Relaxed crystal structures

ErRh2B2C (I4/mmm), relaxed in r2SCAN:
{"group": "I4/mmm", "cell": {"a": 3.746, "c": 10.348}, "sites": [["Er", "2a", 0, 0, 0], ["Rh", "4d", 0, 0.5, 0.25], ["B", "4e", 0, 0, 0.356], ["C", "2b", 0, 0, 0.5]]}

ErRh2B2C (I4/mmm), relaxed in PBEsol:
{"group": "I4/mmm", "cell": {"a": 3.728, "c": 10.295}, "sites": [["Er", "2a", 0, 0, 0], ["Rh", "4d", 0, 0.5, 0.25], ["B", "4e", 0, 0, 0.3551], ["C", "2b", 0, 0, 0.5]]}

Hf3W2MoB4 (Amm2), relaxed in r2SCAN:
{"group": "Amm2", "cell": {"a": 3.309, "b": 8.814, "c": 8.742}, "sites": [["Hf", "2a", 0, 0, 0], ["W", "4e", 0.5, 0.2548, 0.072], ["Hf", "4d", 0, 0.1813, 0.322], ["Mo", "2a", 0, 0, 0.6408], ["B", "2b", 0.5, 0, 0.2142], ["B", "2b", 0.5, 0, 0.4334], ["B", "4e", 0.5, 0.1052, 0.8137]]}
